Relaxed structures from a DFT study of the aqueous equilibrium [Ni(C5H7O2)(H2O)4]⁺ ⇌ [Ni(C5H7O2)(OH)(H2O)3] + H⁺; ligand, in any protonation state: acetylacetonate

They can include metastable forms and fragments. Learned potentials proposed many of the starting structures.

A dissolved species (5 C, 15 H, 1 Ni and 6 O atoms, charge +1, triplet), relaxed in B3LYP-D4 in a continuum of water:
27
pbc="F F F"
Ni 0.26 0.936 0.916
C -2.837 -1.548 -0.71
C -1.472 -0.946 -0.493
O -1.402 -0.051 0.418
C -0.393 -1.394 -1.281
C 0.943 -0.951 -1.207
C 1.971 -1.563 -2.125
O 1.38 -0.053 -0.41
H -3.192 -1.993 0.234
H -2.841 -2.313 -1.497
H -3.548 -0.747 -0.976
H -0.612 -2.168 -2.016
H 2.444 -0.767 -2.723
H 1.541 -2.318 -2.796
H 2.766 -2.027 -1.518
O -0.204 2.468 -0.479
O 0.652 -0.467 2.457
O 1.998 1.981 1.513
O -0.785 2.083 2.362
H -0.924 2.184 -1.066
H 0.539 2.666 -1.072
H 0.257 -1.331 2.256
H 1.6 -0.644 2.572
H 2.696 1.963 0.839
H 1.851 2.921 1.706
H -1.125 1.54 3.092
H -1.562 2.539 2.002

A dissolved species (5 C, 15 H, 1 Ni and 6 O atoms, charge +1, triplet), relaxed in B3LYP-D4 in a continuum of water:
27
pbc="F F F"
Ni 0.465 1.037 -0.646
C 1.428 -2.272 1.911
C 0.612 -1.322 1.072
O 1.266 -0.375 0.516
C -0.777 -1.531 0.955
C -1.685 -0.745 0.217
C -3.144 -1.123 0.208
O -1.378 0.289 -0.468
H 1.941 -1.705 2.705
H 2.211 -2.729 1.283
H 0.819 -3.064 2.365
H -1.191 -2.385 1.49
H -3.741 -0.276 0.584
H -3.464 -1.308 -0.831
H -3.353 -2.013 0.816
O 2.373 1.907 -0.953
O 0.204 2.308 1.038
O -0.319 2.599 -1.833
O 0.787 -0.135 -2.392
H 3.09 1.31 -0.684
H 2.505 2.71 -0.423
H 0.395 1.828 1.86
H -0.714 2.611 1.133
H 0.269 2.89 -2.548
H -1.149 2.351 -2.272
H 1.036 -1.044 -2.158
H 1.516 0.189 -2.945

A dissolved species (5 C, 15 H, 1 Ni and 6 O atoms, charge +1, triplet), relaxed in B3LYP-D4 in a continuum of water:
27
pbc="F F F"
Ni 0.067 0.935 0.879
C 2.272 -2.14 -1.147
C 1.12 -1.252 -0.751
O 1.378 -0.384 0.153
C -0.129 -1.425 -1.38
C -1.301 -0.682 -1.137
C -2.548 -1.002 -1.923
O -1.41 0.269 -0.291
H 3.106 -1.514 -1.504
H 1.999 -2.862 -1.927
H 2.634 -2.683 -0.258
H -0.192 -2.208 -2.135
H -2.4 -1.829 -2.629
H -2.87 -0.104 -2.474
H -3.361 -1.261 -1.224
O 1.51 1.729 2.216
O 0.651 2.341 -0.603
O -1.244 2.402 1.643
O -0.447 -0.418 2.436
H -1.257 -0.164 2.907
H 0.761 3.248 -0.274
H 2.146 1.061 2.519
H -2.169 2.245 1.393
H 1.508 2.109 -0.997
H -1.249 2.474 2.612
H 2.053 2.423 1.808
H -0.627 -1.307 2.089

A dissolved species (5 C, 17 H, 1 Ni and 7 O atoms, charge +1, triplet), relaxed in B3LYP-D4 in a continuum of water:
30
pbc="F F F"
Ni 0.508 0.084 -1.613
C -0.504 -2.202 3.316
C -0.327 -1.33 2.094
O 0.208 -1.897 1.078
C -0.755 0.01 2.168
C -0.712 1.046 1.203
C -1.251 2.4 1.618
O -0.272 0.996 0.013
H 0.482 -2.581 3.633
H -0.978 -1.678 4.155
H -1.112 -3.082 3.045
H -1.185 0.303 3.125
H -2.071 2.683 0.937
H -0.457 3.155 1.497
H -1.616 2.42 2.653
O 1.296 -0.76 -3.364
O 2.004 -0.846 -0.507
O -0.947 0.994 -2.838
O 1.747 1.768 -1.848
O -0.741 -1.554 -1.342
H 2.237 -0.988 -3.288
H 1.231 -0.192 -4.149
H 1.462 -1.241 0.233
H 2.597 -0.2 -0.093
H -1.699 0.402 -3.004
H -1.335 1.777 -2.412
H 1.456 2.492 -1.269
H 1.75 2.145 -2.744
H -0.499 -2.316 -1.893
H -0.516 -1.809 -0.403

A dissolved species (5 C, 17 H, 1 Ni and 7 O atoms, charge +1, triplet), relaxed in B3LYP-D4 in a continuum of water:
30
pbc="F F F"
Ni 0.489 0.125 -1.606
C -0.557 -2.148 3.323
C -0.361 -1.274 2.105
O 0.206 -1.835 1.103
C -0.808 0.06 2.166
C -0.742 1.096 1.202
C -1.303 2.446 1.597
O -0.261 1.046 0.028
H 0.425 -2.519 3.661
H -1.053 -1.627 4.152
H -1.153 -3.032 3.039
H -1.268 0.349 3.11
H -2.107 2.719 0.893
H -0.512 3.207 1.494
H -1.696 2.467 2.621
O 1.297 -0.756 -3.331
O 1.997 -0.7 -0.433
O -0.998 0.966 -2.838
O 1.632 1.858 -1.966
O -0.768 -1.504 -1.313
H 2.261 -0.873 -3.311
H 1.117 -0.252 -4.142
H 2.512 -1.395 -0.872
H 1.443 -1.162 0.259
H -1.893 0.696 -2.576
H -1.008 1.937 -2.809
H 2.577 1.682 -2.11
H 1.6 2.45 -1.195
H -0.543 -2.265 -1.871
H -0.526 -1.763 -0.38

A dissolved species (5 C, 17 H, 1 Ni and 7 O atoms, charge +1, triplet), relaxed in B3LYP-D4 in a continuum of water:
30
pbc="F F F"
Ni -0.098 0.637 1.605
C -0.685 1.646 -2.583
C -0.267 0.569 -1.603
O -0.324 0.917 -0.383
C 0.13 -0.678 -2.145
C 0.567 -1.86 -1.515
C 0.92 -3.042 -2.39
O 0.702 -2.041 -0.255
H -0.634 1.321 -3.63
H -0.036 2.527 -2.444
H -1.714 1.964 -2.349
H 0.088 -0.728 -3.233
H 1.968 -3.329 -2.2
H 0.295 -3.903 -2.099
H 0.787 -2.842 -3.46
O 0.04 0.565 3.701
O -1.966 1.574 1.863
O -0.982 -1.244 1.579
O 1.758 -0.28 1.371
O 0.871 2.504 1.702
H -0.186 -0.311 4.055
H 0.935 0.746 4.031
H -2.562 1.12 2.481
H -2.454 1.62 1.024
H -0.487 -1.671 0.824
H -1.911 -1.202 1.302
H 1.54 -0.963 0.676
H 2.403 0.32 0.965
H 0.877 2.923 0.826
H 0.425 3.142 2.283

A dissolved species with 12 outer waters (5 C, 39 H, 1 Ni and 18 O atoms, charge +1, triplet), relaxed in B3LYP-D4 in a continuum of water:
63
pbc="F F F"
Ni 0.266 0.086 0.26
C -3.594 -1.438 -0.96
C -2.098 -1.328 -0.84
O -1.667 -0.435 -0.035
C -1.281 -2.18 -1.611
C 0.122 -2.232 -1.603
C 0.829 -3.22 -2.49
O 0.884 -1.497 -0.873
H -4.033 -1.557 0.043
H -3.904 -2.272 -1.601
H -3.989 -0.496 -1.376
H -1.791 -2.882 -2.269
H 1.518 -2.677 -3.158
H 0.133 -3.818 -3.091
H 1.445 -3.889 -1.868
O 0.188 1.358 -1.383
O 0.206 -1.053 2.059
O 2.295 0.592 0.639
O -0.317 1.825 1.394
H -0.556 1.203 -2.018
H 1.007 1.446 -1.936
H -0.077 -1.991 1.897
H 1.114 -1.132 2.436
H 2.861 0.314 -0.119
H 2.393 1.567 0.75
H -0.5 1.574 2.328
H -1.204 2.087 1.046
O 2.426 -3.254 0.782
H 2.027 -2.631 0.141
H 2.727 -2.669 1.506
O -3.737 1.366 3.124
H -3.975 2.123 3.681
H -2.84 1.095 3.428
O -1.845 1.082 -3.169
H -2.643 1.506 -2.765
H -2.087 0.151 -3.292
O -1.124 0.629 3.731
H -0.706 -0.14 3.271
H -0.728 0.665 4.615
O 1.964 3.275 1.025
H 1.049 2.953 1.207
H 2.267 3.705 1.838
O 2.455 1.68 -2.839
H 2.957 0.915 -2.491
H 2.798 2.467 -2.352
O 3.376 -0.613 -1.555
H 2.544 -1.131 -1.444
H 4.105 -1.247 -1.502
O 2.875 -1.156 2.645
H 3.336 -0.869 3.447
H 2.896 -0.397 2.016
O -0.2 -3.689 1.573
H -0.293 -4.227 2.373
H 0.758 -3.737 1.336
O -2.921 1.883 0.532
H -3.342 1.795 1.42
H -2.62 0.965 0.316
O -3.98 2.309 -1.942
H -4.022 3.254 -2.149
H -3.691 2.259 -0.998
O 3.141 3.932 -1.4
H 4.083 4.046 -1.202
H 2.718 3.752 -0.529

A dissolved species (5 C, 14 H, 1 Ni and 6 O atoms, triplet), relaxed in B3LYP-D4 in a continuum of water:
26
pbc="F F F"
Ni -0.133 -1.314 -0.531
C 2.579 1.969 0.212
C 1.302 1.165 0.187
O 1.402 -0.02 -0.277
C 0.115 1.756 0.667
C -1.153 1.145 0.737
C -2.309 1.924 1.316
O -1.423 -0.04 0.348
H 2.437 2.976 0.625
H 2.977 2.049 -0.814
H 3.334 1.433 0.81
H 0.189 2.779 1.035
H -2.717 1.377 2.182
H -3.115 1.989 0.566
H -2.022 2.936 1.63
O -1.808 -2.637 -0.789
O 0.396 -2.427 1.301
O 1.03 -2.803 -1.23
O -0.599 -0.444 -2.437
H -2.392 -2.657 -0.013
H -1.509 -3.554 -0.901
H 0.942 -2.908 0.629
H 1.031 -1.931 1.841
H 1.882 -2.449 -1.518
H -0.039 -0.819 -3.135
H -0.4 0.506 -2.44

A dissolved species (5 C, 12 H, 1 Ni and 5 O atoms, triplet), relaxed in B3LYP-D4 in a continuum of water:
23
pbc="F F F"
Ni 1.524 0.818 0.003
C -2.496 1.479 -1.364
C -1.322 0.85 -0.654
O -0.209 1.465 -0.772
C -1.523 -0.34 0.076
C -0.552 -1.054 0.806
C -0.964 -2.298 1.552
O 0.684 -0.74 0.902
H -3.427 0.918 -1.216
H -2.629 2.511 -1.001
H -2.275 1.541 -2.442
H -2.535 -0.743 0.087
H -2.029 -2.531 1.427
H -0.743 -2.167 2.624
H -0.359 -3.15 1.199
O 1.835 -0.232 -1.827
O 1.817 2.347 1.144
O 3.506 0.192 0.467
H 2.267 -1.097 -1.733
H 3.624 -0.771 0.498
H 1.03 2.908 1.159
H 0.994 -0.418 -2.276
H 3.781 0.51 1.342

A dissolved species (5 C, 14 H, 1 Ni and 6 O atoms, triplet), relaxed in B3LYP-D4 in a continuum of water:
26
pbc="F F F"
Ni 0.309 1.342 0.076
C -2.379 -1.507 -1.75
C -1.253 -0.961 -0.906
O -1.125 0.309 -0.906
C -0.44 -1.863 -0.189
C 0.641 -1.528 0.652
C 1.389 -2.633 1.356
O 1.058 -0.343 0.88
H -2.239 -1.182 -2.795
H -2.44 -2.602 -1.717
H -3.333 -1.078 -1.403
H -0.675 -2.922 -0.288
H 2.452 -2.593 1.066
H 0.988 -3.628 1.127
H 1.345 -2.464 2.445
O -1.085 1.819 1.728
O 1.852 2.386 1.153
O -0.418 3.149 -0.444
O 1.633 1.132 -1.596
H -1.888 1.279 1.667
H -1.236 2.585 1.116
H 1.934 2.09 2.074
H 1.641 3.332 1.211
H -1.024 3.059 -1.193
H 1.773 1.983 -2.042
H 2.519 0.843 -1.323

A dissolved species (5 C, 14 H, 1 Ni and 6 O atoms, triplet), relaxed in B3LYP-D4 in a continuum of water:
26
pbc="F F F"
Ni 1.033 0.206 -0.9
C -0.912 1.531 2.714
C -0.587 0.684 1.509
O 0.385 1.094 0.79
C -1.354 -0.473 1.26
C -1.188 -1.379 0.193
C -2.109 -2.571 0.097
O -0.309 -1.284 -0.728
H -0.022 1.595 3.363
H -1.755 1.136 3.294
H -1.145 2.557 2.385
H -2.154 -0.691 1.968
H -2.644 -2.54 -0.867
H -1.508 -3.495 0.103
H -2.839 -2.608 0.915
O 2.638 1.714 -1.108
O -0.405 1.355 -2.028
O 2.658 -0.673 -0.074
O 1.665 -0.532 -2.809
H 3.085 0.997 -0.582
H 2.515 2.451 -0.489
H 0.007 2.066 -2.545
H -1.018 1.81 -1.428
H 2.534 -0.744 0.882
H 0.991 -1.096 -3.221
H 2.437 -1.11 -2.694

A dissolved species (5 C, 12 H, 1 Ni and 5 O atoms, triplet), relaxed in B3LYP-D4 in a continuum of water:
23
pbc="F F F"
Ni 1.169 0.101 1.353
C -2.979 -0.643 0.536
C -1.527 -0.314 0.298
O -0.787 -0.28 1.338
C -1.085 -0.067 -1.018
C 0.227 0.264 -1.407
C 0.522 0.507 -2.866
O 1.224 0.384 -0.615
H -3.052 -1.625 1.032
H -3.41 0.1 1.227
H -3.565 -0.66 -0.391
H -1.832 -0.132 -1.809
H 1.303 -0.196 -3.2
H -0.367 0.392 -3.499
H 0.929 1.524 -2.989
O 0.691 2.149 1.765
O 2.776 0.345 2.372
O 1.49 -2.012 1.176
H 0.106 2.536 1.094
H 1.478 2.718 1.775
H 3.314 -0.459 2.406
H 2.41 -2.243 0.969
H 0.965 -2.391 0.453

A dissolved species with 12 outer waters (5 C, 38 H, 1 Ni and 18 O atoms, triplet), relaxed in B3LYP-D4 in a continuum of water:
62
pbc="F F F"
Ni 0.613 0.239 0.384
C -1.744 -2.689 -1.826
C -0.793 -2.122 -0.806
O -0.663 -0.845 -0.808
C -0.138 -2.998 0.076
C 0.735 -2.65 1.131
C 1.305 -3.751 1.987
O 1.067 -1.459 1.442
H -1.448 -2.351 -2.831
H -1.78 -3.785 -1.801
H -2.753 -2.289 -1.636
H -0.332 -4.061 -0.062
H 2.397 -3.627 2.066
H 1.073 -4.748 1.593
H 0.895 -3.664 3.006
O -0.923 0.602 1.835
O 2.034 1.298 1.618
O 0.163 1.981 -0.586
O 2.237 -0.243 -0.911
H -1.499 -0.202 1.95
H -1.505 1.324 1.506
H 1.646 1.473 2.508
H 2.203 2.176 1.198
H 0.09 1.815 -1.537
H 2.588 0.545 -1.404
H 2.976 -0.495 -0.315
O 2.209 3.41 -0.069
H 2.005 4.346 0.075
H 1.329 2.944 -0.329
O 0.66 1.329 4
H -0.055 1.078 3.372
H 1.126 0.478 4.171
O 3.27 1.943 -2.178
H 2.604 2.09 -2.894
H 3.034 2.601 -1.488
O -4.563 -1.138 0.513
H -4.105 -0.495 -0.086
H -5.27 -0.631 0.94
O -3.085 0.509 -1.079
H -2.222 0.034 -1.027
H -2.914 1.347 -0.587
O -3.039 0.938 -3.778
H -3.161 0.852 -2.799
H -3.145 1.884 -3.962
O 4.106 -0.478 1.186
H 4.936 -0.011 1.009
H 3.482 0.217 1.497
O 2.037 -1.081 3.986
H 2.987 -0.897 3.925
H 1.755 -1.241 3.052
O 1.318 2.221 -4.098
H 0.678 1.51 -3.829
H 0.837 3.053 -3.974
O -0.372 0.209 -3.44
H -1.297 0.479 -3.645
H -0.423 -0.145 -2.528
O -2.116 2.591 0.381
H -1.195 2.47 -0.061
H -2.259 3.539 0.513
O -2.429 -1.621 2.157
H -3.235 -1.485 1.597
H -1.932 -2.32 1.701
